Relaxed structures: Cmcm ScGe2(010) on Cmce Bi2TeO6(010)

2 cells of ScGe2(010) on 1 of Bi2TeO6(010), with [10-1] along [100]; the film is strained by +0.5% and −1.9% in the plane and +0.8% along its normal. The learned potential PET-MAD placed the film on the substrate, for up to three pairs of terminations. DFT then relaxed up to 6 Å on each side of the interface, with the rest of the substrate held and the rest of the film rigid, and the same atoms of each slab alone.

The strained slab of Cmcm ScGe2(010) alone (16 Ge and 8 Sc atoms), relaxed in r2SCAN+rVV10:
24
Lattice="5.362 0 0 0 5.3732 0 0 0 25.6" pbc="T T F"
Sc 2.629 1.653 6.556
Sc 5.31 4.339 6.556
Ge 5.311 1.652 6.87
Ge 2.629 4.339 6.87
Ge 3.97 0.309 8.702
Ge 1.289 2.996 8.702
Sc 1.289 0.309 9.336
Sc 3.97 2.996 9.336
Ge 5.312 1.65 11.512
Ge 2.631 4.337 11.512
Ge 2.628 1.655 11.551
Ge 5.309 4.341 11.551
Sc 3.969 0.312 13.744
Sc 1.288 2.998 13.744
Ge 1.288 0.312 14.463
Ge 3.969 2.999 14.463
Ge 2.628 1.655 16.158
Ge 5.309 4.342 16.158
Sc 5.309 1.653 16.795
Sc 2.628 4.34 16.795
Ge 1.284 0.315 19.07
Ge 3.972 0.311 19.074
Ge 1.29 2.998 19.074
Ge 3.965 3.002 19.07
